Relaxed structures from a DFT study of these cases:
- RuO4 adsorbed on bare NiSi(010), in the setting Pnma, whose b is the shortest axis
- the reaction RuO4 → RuO3* + O* on bare NiSi(010), in the setting Pnma, whose b is the shortest axis

They can include metastable forms and reference structures, such as a clean host or a free molecule. Learned potentials proposed many of the starting structures, and made any amorphous part.

A slab (Ni40O4RuSi40), relaxed in r2SCAN+rVV10 with the first 32 atoms held:
85
Lattice="10.1792 0 0 0 11.0949 0 0 0 25" pbc="T T F"
Si 4.181 0.468 6
Si 9.271 0.468 6
Si 1.636 2.305 6
Si 6.726 2.305 6
Ni 5.048 3.819 6
Ni 10.138 3.819 6
Ni 2.504 4.502 6
Ni 7.593 4.502 6
Si 4.181 6.016 6
Si 9.271 6.016 6
Si 1.636 7.853 6
Si 6.726 7.853 6
Ni 5.048 9.367 6
Ni 10.138 9.367 6
Ni 2.504 10.049 6
Ni 7.593 10.049 6
Ni 2.586 1.046 7.674
Ni 7.676 1.046 7.674
Ni 0.041 1.728 7.674
Ni 5.131 1.728 7.674
Si 3.453 3.242 7.674
Si 8.543 3.242 7.674
Si 0.908 5.079 7.674
Si 5.998 5.079 7.674
Ni 2.586 6.593 7.674
Ni 7.676 6.593 7.674
Ni 0.041 7.276 7.674
Ni 5.131 7.276 7.674
Si 3.453 8.79 7.674
Si 8.543 8.79 7.674
Si 0.908 10.626 7.674
Si 5.998 10.626 7.674
Si 4.159 5.839 9.19
Si 9.245 5.875 9.216
Si 1.62 8.014 9.203
Si 6.702 8.031 9.201
Si 4.193 0.542 9.365
Si 9.268 0.57 9.428
Si 1.619 2.245 9.357
Si 6.727 2.229 9.362
Ni 5.022 3.697 9.374
Ni 10.103 3.731 9.351
Ni 2.488 4.376 9.41
Ni 7.572 4.397 9.411
Ni 5.007 9.476 9.39
Ni 10.107 9.464 9.366
Ni 2.487 10.134 9.4
Ni 7.567 10.172 9.372
Ni 2.565 6.62 10.612
Ni 5.085 7.247 10.616
Ni 7.668 6.661 10.656
Ni 0.033 7.271 10.684
Si 0.858 5.142 10.837
Si 5.958 5.183 10.821
Si 8.51 8.759 10.874
Si 3.363 8.74 10.971
Ni 2.649 1.165 11.075
Ni 0.136 1.682 11.117
Si 0.975 10.633 11.096
Ni 7.697 1.248 11.173
Ni 5.142 1.552 11.21
Si 3.711 3.337 11.383
Si 6.413 10.458 11.424
Si 8.961 3.42 11.471
Si 6.525 2.988 12.292
Ni 2.482 4.884 12.421
Ni 7.599 4.94 12.44
Ni 5.08 8.933 12.394
Si 4.084 10.989 12.42
Ni 10.131 9.011 12.544
Si 1.377 2.905 12.705
Si 3.796 6.834 12.695
Si 1.286 6.918 12.672
Si 6.309 6.932 12.741
Ni 5.056 4.861 12.81
Si 8.879 6.933 12.757
Si 8.685 10.993 12.753
Ni 10.149 4.971 12.862
Ni 7.56 8.915 12.855
Ni 2.525 8.765 13.21
Ru 1.089 0.137 13.373
O 3.137 10.73 13.706
O 9.37 0.574 14.024
O 1.542 1.982 14.01
O 0.97 9.472 14.1

A slab (Ni40O4RuSi40), relaxed in r2SCAN+rVV10 with the first 32 atoms held:
85
Lattice="10.1792 0 0 0 11.0949 0 0 0 25" pbc="T T F"
Si 4.181 0.468 6
Si 9.271 0.468 6
Si 1.636 2.305 6
Si 6.726 2.305 6
Ni 5.048 3.819 6
Ni 10.138 3.819 6
Ni 2.504 4.502 6
Ni 7.593 4.502 6
Si 4.181 6.016 6
Si 9.271 6.016 6
Si 1.636 7.853 6
Si 6.726 7.853 6
Ni 5.048 9.367 6
Ni 10.138 9.367 6
Ni 2.504 10.049 6
Ni 7.593 10.049 6
Ni 2.586 1.046 7.674
Ni 7.676 1.046 7.674
Ni 0.041 1.728 7.674
Ni 5.131 1.728 7.674
Si 3.453 3.242 7.674
Si 8.543 3.242 7.674
Si 0.908 5.079 7.674
Si 5.998 5.079 7.674
Ni 2.586 6.593 7.674
Ni 7.676 6.593 7.674
Ni 0.041 7.276 7.674
Ni 5.131 7.276 7.674
Si 3.453 8.79 7.674
Si 8.543 8.79 7.674
Si 0.908 10.626 7.674
Si 5.998 10.626 7.674
Si 9.261 5.806 9.148
Si 4.169 5.811 9.167
Si 1.634 8.073 9.152
Si 6.71 8.058 9.158
Ni 7.542 4.393 9.33
Ni 7.584 10.164 9.348
Si 1.607 2.183 9.432
Si 6.705 2.197 9.413
Ni 5.026 3.698 9.385
Ni 10.11 3.699 9.386
Ni 2.458 4.369 9.39
Ni 5.008 9.493 9.378
Ni 10.099 9.515 9.384
Ni 2.484 10.18 9.376
Si 4.181 0.597 9.454
Si 9.275 0.611 9.462
Ni 2.56 6.614 10.539
Ni 7.66 6.611 10.526
Ni 0.029 7.263 10.486
Ni 5.111 7.252 10.563
Si 0.848 5.172 10.904
Si 5.967 5.161 10.882
Si 3.397 8.696 10.877
Si 8.498 8.697 10.863
Ni 7.676 1.098 11.149
Si 8.534 3.351 11.149
Ni 2.528 1.104 11.243
Si 3.493 3.273 11.184
Si 0.903 10.581 11.202
Si 6.102 10.567 11.179
Ni 5.131 1.673 11.327
Ni 10.13 1.672 11.418
Ni 2.491 4.934 12.422
Si 9.312 6.521 12.446
Ni 10.106 8.823 12.439
Ni 5.011 8.925 12.433
Ni 7.533 5.024 12.474
Si 4.286 6.381 12.538
Si 1.763 7.421 12.538
Si 6.744 7.355 12.537
Ni 5.018 4.153 12.579
Ni 7.501 9.544 12.608
Ni 2.42 9.668 12.579
Si 4.137 11.078 12.558
Ni 10.023 4.278 12.692
Si 1.655 2.732 12.784
Si 6.772 2.708 12.774
Si 9.208 10.976 12.817
O 7.628 2.173 14.023
Ru 9.664 2.236 14.096
O 9.533 0.315 14.349
O 1.482 2.126 14.271
O 9.596 3.981 14.439

A slab (Ni40O4RuSi40), relaxed in r2SCAN+rVV10 with the first 32 atoms held:
85
Lattice="10.1792 0 0 0 11.0949 0 0 0 25" pbc="T T F"
Si 4.181 0.468 6
Si 9.271 0.468 6
Si 1.636 2.305 6
Si 6.726 2.305 6
Ni 5.048 3.819 6
Ni 10.138 3.819 6
Ni 2.504 4.502 6
Ni 7.593 4.502 6
Si 4.181 6.016 6
Si 9.271 6.016 6
Si 1.636 7.853 6
Si 6.726 7.853 6
Ni 5.048 9.367 6
Ni 10.138 9.367 6
Ni 2.504 10.049 6
Ni 7.593 10.049 6
Ni 2.586 1.046 7.674
Ni 7.676 1.046 7.674
Ni 0.041 1.728 7.674
Ni 5.131 1.728 7.674
Si 3.453 3.242 7.674
Si 8.543 3.242 7.674
Si 0.908 5.079 7.674
Si 5.998 5.079 7.674
Ni 2.586 6.593 7.674
Ni 7.676 6.593 7.674
Ni 0.041 7.276 7.674
Ni 5.131 7.276 7.674
Si 3.453 8.79 7.674
Si 8.543 8.79 7.674
Si 0.908 10.626 7.674
Si 5.998 10.626 7.674
Si 4.183 5.824 9.193
Si 9.26 5.826 9.177
Si 6.729 8.002 9.188
Si 1.639 8.05 9.154
Ni 7.563 10.136 9.338
Si 9.244 0.542 9.381
Si 4.163 0.566 9.42
Si 1.623 2.212 9.407
Si 6.717 2.195 9.448
Ni 5.046 3.719 9.393
Ni 10.107 3.724 9.424
Ni 2.45 4.401 9.36
Ni 7.558 4.393 9.379
Ni 5.024 9.467 9.366
Ni 10.1 9.477 9.35
Ni 2.488 10.154 9.37
Ni 0.037 7.28 10.524
Ni 2.548 6.614 10.551
Ni 5.135 7.249 10.595
Ni 7.692 6.595 10.655
Si 3.415 8.683 10.882
Si 8.507 8.727 10.863
Si 6.018 5.145 10.966
Si 0.797 5.17 10.986
Ni 0.032 1.65 11.126
Si 3.464 3.328 11.15
Si 8.582 3.273 11.146
Ni 7.671 1.074 11.226
Si 0.917 10.582 11.162
Si 6.058 10.567 11.169
Ni 2.523 1.12 11.27
Ni 5.052 1.657 11.265
Ni 2.486 5.013 12.436
Si 1.444 2.84 12.528
Si 9.248 6.798 12.547
Ni 5.012 8.925 12.472
Ni 10.099 8.952 12.45
Ni 4.923 4.209 12.586
Si 4.266 6.456 12.555
Si 1.641 7.354 12.553
Si 6.759 7.423 12.609
Ni 2.406 9.618 12.579
Ni 7.52 9.639 12.593
Si 4.092 11.067 12.578
Ni 7.636 5.031 12.679
Si 9.234 0.02 12.759
Si 6.453 2.599 12.795
Ni 0.09 4.96 13.223
Ru 8.899 2.697 13.424
O 0.766 3.172 13.956
O 9.471 0.882 14.091
O 7.058 2.151 14.195
O 8.695 4.461 14.176

A slab (Ni40O4RuSi40), relaxed in r2SCAN+rVV10 with the first 32 atoms held:
85
Lattice="10.1792 0 0 0 11.0949 0 0 0 25" pbc="T T F"
Si 4.181 0.468 6
Si 9.271 0.468 6
Si 1.636 2.305 6
Si 6.726 2.305 6
Ni 5.048 3.819 6
Ni 10.138 3.819 6
Ni 2.504 4.502 6
Ni 7.593 4.502 6
Si 4.181 6.016 6
Si 9.271 6.016 6
Si 1.636 7.853 6
Si 6.726 7.853 6
Ni 5.048 9.367 6
Ni 10.138 9.367 6
Ni 2.504 10.049 6
Ni 7.593 10.049 6
Ni 2.586 1.046 7.674
Ni 7.676 1.046 7.674
Ni 0.041 1.728 7.674
Ni 5.131 1.728 7.674
Si 3.453 3.242 7.674
Si 8.543 3.242 7.674
Si 0.908 5.079 7.674
Si 5.998 5.079 7.674
Ni 2.586 6.593 7.674
Ni 7.676 6.593 7.674
Ni 0.041 7.276 7.674
Ni 5.131 7.276 7.674
Si 3.453 8.79 7.674
Si 8.543 8.79 7.674
Si 0.908 10.626 7.674
Si 5.998 10.626 7.674
Si 4.17 5.82 9.175
Si 9.27 5.816 9.159
Si 6.712 8.049 9.163
Si 1.636 8.052 9.172
Ni 7.544 4.397 9.328
Si 9.26 0.561 9.404
Si 1.638 2.193 9.427
Si 6.703 2.195 9.423
Ni 5.024 3.702 9.392
Ni 10.127 3.708 9.369
Ni 2.468 4.372 9.393
Ni 5.01 9.491 9.371
Ni 10.104 9.486 9.38
Ni 2.489 10.17 9.376
Ni 7.575 10.153 9.353
Si 4.178 0.6 9.46
Ni 7.668 6.615 10.535
Ni 0.034 7.249 10.547
Ni 2.569 6.611 10.569
Ni 5.116 7.258 10.572
Si 0.866 5.153 10.917
Si 5.976 5.165 10.884
Si 3.406 8.701 10.891
Si 8.506 8.692 10.878
Si 8.523 3.293 11.103
Ni 7.685 1.083 11.18
Ni 0.017 1.688 11.181
Si 3.486 3.274 11.22
Si 0.909 10.592 11.197
Si 6.083 10.573 11.172
Ni 2.546 1.101 11.258
Ni 5.138 1.675 11.339
Ni 5.024 8.923 12.448
Ni 10.096 8.893 12.447
Ni 2.49 4.943 12.457
Ni 7.556 5.018 12.459
Si 4.297 6.385 12.541
Si 9.391 6.394 12.513
Si 1.725 7.434 12.543
Si 6.795 7.394 12.533
Ni 9.995 4.112 12.577
Ni 5.037 4.156 12.58
Ni 7.522 9.61 12.591
Ni 2.419 9.672 12.585
Si 4.14 11.079 12.58
Si 9.206 0.016 12.751
Si 1.585 2.742 12.78
Si 6.819 2.738 12.803
O 7.635 2.341 14.136
O 9.529 0.602 14.225
O 1.386 2.169 14.285
Ru 9.611 2.52 14.506
O 9.543 3.492 15.823

A slab (Ni40O4RuSi40, net moment 0.8 μB), relaxed in r2SCAN+rVV10 with the first 32 atoms held:
85
Lattice="10.1792 0 0 0 11.0949 0 0 0 25" pbc="T T F"
Si 4.181 0.468 6
Si 9.271 0.468 6
Si 1.636 2.305 6
Si 6.726 2.305 6
Ni 5.048 3.819 6
Ni 10.138 3.819 6
Ni 2.504 4.502 6
Ni 7.593 4.502 6
Si 4.181 6.016 6
Si 9.271 6.016 6
Si 1.636 7.853 6
Si 6.726 7.853 6
Ni 5.048 9.367 6
Ni 10.138 9.367 6
Ni 2.504 10.049 6
Ni 7.593 10.049 6
Ni 2.586 1.046 7.674
Ni 7.676 1.046 7.674
Ni 0.041 1.728 7.674
Ni 5.131 1.728 7.674
Si 3.453 3.242 7.674
Si 8.543 3.242 7.674
Si 0.908 5.079 7.674
Si 5.998 5.079 7.674
Ni 2.586 6.593 7.674
Ni 7.676 6.593 7.674
Ni 0.041 7.276 7.674
Ni 5.131 7.276 7.674
Si 3.453 8.79 7.674
Si 8.543 8.79 7.674
Si 0.908 10.626 7.674
Si 5.998 10.626 7.674
Si 9.261 5.805 9.149
Si 4.168 5.809 9.166
Si 1.633 8.075 9.15
Si 6.711 8.06 9.156
Ni 7.543 4.392 9.331
Ni 7.585 10.163 9.345
Si 1.605 2.183 9.435
Si 6.705 2.198 9.414
Ni 5.026 3.698 9.385
Ni 10.109 3.699 9.387
Ni 2.456 4.369 9.389
Ni 5.009 9.494 9.378
Ni 10.099 9.516 9.383
Ni 2.484 10.179 9.373
Si 4.179 0.597 9.454
Si 9.277 0.612 9.463
Ni 2.559 6.614 10.534
Ni 7.661 6.612 10.524
Ni 0.028 7.264 10.483
Ni 5.112 7.253 10.558
Si 0.847 5.173 10.906
Si 5.97 5.162 10.88
Si 3.396 8.695 10.875
Si 8.498 8.699 10.864
Ni 7.678 1.099 11.145
Ni 2.532 1.104 11.239
Si 3.487 3.273 11.187
Si 8.535 3.353 11.16
Si 0.902 10.584 11.202
Si 6.104 10.57 11.178
Ni 5.13 1.674 11.326
Ni 10.133 1.676 11.417
Ni 2.496 4.941 12.422
Si 9.315 6.524 12.447
Ni 10.108 8.825 12.437
Ni 5.012 8.924 12.427
Ni 7.529 5.026 12.48
Si 4.289 6.387 12.536
Si 1.763 7.42 12.534
Si 6.744 7.355 12.537
Ni 5.017 4.156 12.575
Ni 7.501 9.545 12.608
Ni 2.42 9.668 12.575
Si 4.138 11.077 12.555
Ni 10.019 4.286 12.69
Si 1.652 2.744 12.796
Si 6.764 2.703 12.782
Si 9.209 10.976 12.828
O 7.602 2.149 14.024
Ru 9.672 2.227 14.075
O 1.5 2.123 14.275
O 9.551 0.299 14.357
O 9.542 3.973 14.435

A slab (Ni40O4RuSi40), relaxed in r2SCAN+rVV10 with the first 32 atoms held:
85
Lattice="10.1792 0 0 0 11.0949 0 0 0 25" pbc="T T F"
Si 4.181 0.468 6
Si 9.271 0.468 6
Si 1.636 2.305 6
Si 6.726 2.305 6
Ni 5.048 3.819 6
Ni 10.138 3.819 6
Ni 2.504 4.502 6
Ni 7.593 4.502 6
Si 4.181 6.016 6
Si 9.271 6.016 6
Si 1.636 7.853 6
Si 6.726 7.853 6
Ni 5.048 9.367 6
Ni 10.138 9.367 6
Ni 2.504 10.049 6
Ni 7.593 10.049 6
Ni 2.586 1.046 7.674
Ni 7.676 1.046 7.674
Ni 0.041 1.728 7.674
Ni 5.131 1.728 7.674
Si 3.453 3.242 7.674
Si 8.543 3.242 7.674
Si 0.908 5.079 7.674
Si 5.998 5.079 7.674
Ni 2.586 6.593 7.674
Ni 7.676 6.593 7.674
Ni 0.041 7.276 7.674
Ni 5.131 7.276 7.674
Si 3.453 8.79 7.674
Si 8.543 8.79 7.674
Si 0.908 10.626 7.674
Si 5.998 10.626 7.674
Si 4.193 5.848 9.196
Si 9.259 5.824 9.173
Si 1.647 8.033 9.17
Si 6.713 8.017 9.2
Ni 2.454 4.419 9.342
Ni 10.101 9.455 9.345
Ni 2.501 10.138 9.343
Si 9.24 0.522 9.366
Si 4.192 0.563 9.41
Si 1.585 2.233 9.383
Ni 5.055 3.727 9.367
Ni 10.1 3.722 9.383
Ni 7.571 4.372 9.417
Ni 5.024 9.492 9.417
Ni 7.56 10.135 9.366
Si 6.744 2.196 9.45
Ni 0.047 7.244 10.532
Ni 2.578 6.609 10.59
Ni 7.681 6.598 10.626
Ni 5.129 7.269 10.649
Si 0.865 5.142 10.948
Si 5.984 5.159 10.93
Si 3.414 8.706 10.911
Si 8.525 8.692 10.881
Ni 2.544 1.091 11.088
Ni 0.02 1.555 11.064
Si 3.41 3.294 11.074
Ni 7.694 1.063 11.229
Ni 5.097 1.714 11.221
Si 8.731 3.348 11.243
Si 0.952 10.535 11.159
Si 5.983 10.665 11.249
Ni 4.924 4.131 12.537
Ni 2.546 4.924 12.476
Ni 7.593 4.905 12.51
Si 9.321 6.511 12.519
Ni 10.135 8.825 12.454
Ni 4.981 9.055 12.494
Si 4.325 6.377 12.619
Si 1.754 7.367 12.592
Si 6.735 7.443 12.584
Ni 2.422 9.649 12.605
Ni 7.502 9.644 12.553
Si 9.284 11.015 12.731
Si 3.886 0.307 12.786
Si 6.57 2.661 12.796
Ni 0.077 4.495 12.895
Si 2.217 2.45 13.028
Ru 8.956 2.383 13.379
O 0.788 2.863 13.707
O 3.225 1.437 13.9
O 7.124 1.9 14.104
O 9.526 0.599 14.161

A slab (Ni40O4RuSi40), relaxed in r2SCAN+rVV10 with the first 32 atoms held:
85
Lattice="10.1792 0 0 0 11.0949 0 0 0 25" pbc="T T F"
Si 4.181 0.468 6
Si 9.271 0.468 6
Si 1.636 2.305 6
Si 6.726 2.305 6
Ni 5.048 3.819 6
Ni 10.138 3.819 6
Ni 2.504 4.502 6
Ni 7.593 4.502 6
Si 4.181 6.016 6
Si 9.271 6.016 6
Si 1.636 7.853 6
Si 6.726 7.853 6
Ni 5.048 9.367 6
Ni 10.138 9.367 6
Ni 2.504 10.049 6
Ni 7.593 10.049 6
Ni 2.586 1.046 7.674
Ni 7.676 1.046 7.674
Ni 0.041 1.728 7.674
Ni 5.131 1.728 7.674
Si 3.453 3.242 7.674
Si 8.543 3.242 7.674
Si 0.908 5.079 7.674
Si 5.998 5.079 7.674
Ni 2.586 6.593 7.674
Ni 7.676 6.593 7.674
Ni 0.041 7.276 7.674
Ni 5.131 7.276 7.674
Si 3.453 8.79 7.674
Si 8.543 8.79 7.674
Si 0.908 10.626 7.674
Si 5.998 10.626 7.674
Si 4.157 5.799 9.171
Si 9.27 5.811 9.162
Si 1.632 8.024 9.169
Si 6.708 8.058 9.154
Ni 10.103 9.471 9.338
Ni 2.5 10.131 9.34
Si 4.165 0.603 9.449
Si 9.258 0.564 9.391
Si 1.621 2.185 9.437
Ni 5.029 3.694 9.39
Ni 10.114 3.711 9.384
Ni 2.437 4.371 9.392
Ni 7.562 4.367 9.388
Ni 5.018 9.513 9.402
Ni 7.563 10.176 9.355
Si 6.725 2.182 9.474
Ni 7.664 6.622 10.54
Ni 0.028 7.253 10.537
Ni 5.113 7.255 10.533
Ni 2.54 6.576 10.582
Si 8.512 8.721 10.828
Si 5.976 5.152 10.895
Si 3.387 8.669 10.87
Si 0.783 5.136 10.989
Ni 0.048 1.578 11.087
Si 0.908 10.541 11.144
Ni 2.614 1.018 11.179
Si 3.407 3.276 11.177
Si 8.755 3.503 11.25
Si 6.133 10.585 11.228
Ni 7.686 1.123 11.305
Ni 5.106 1.694 11.342
Ni 5.012 8.931 12.415
Ni 10.091 8.916 12.445
Ni 2.476 5.04 12.529
Ni 7.546 5.051 12.521
Si 4.249 6.454 12.515
Si 6.637 7.323 12.538
Ni 4.932 4.193 12.551
Si 9.097 6.844 12.558
Si 1.656 7.388 12.562
Ni 7.537 9.48 12.632
Ni 2.409 9.638 12.56
Si 4.129 11.061 12.563
O 1.054 2.09 12.783
Si 6.647 2.732 12.829
Si 9.185 11.038 12.803
Ni 10.014 4.895 13.01
Ru 9.094 2.486 13.317
Si 1.465 3.433 13.604
O 9.484 0.692 14.185
O 7.27 2.479 14.287
O 0.192 3.653 14.617
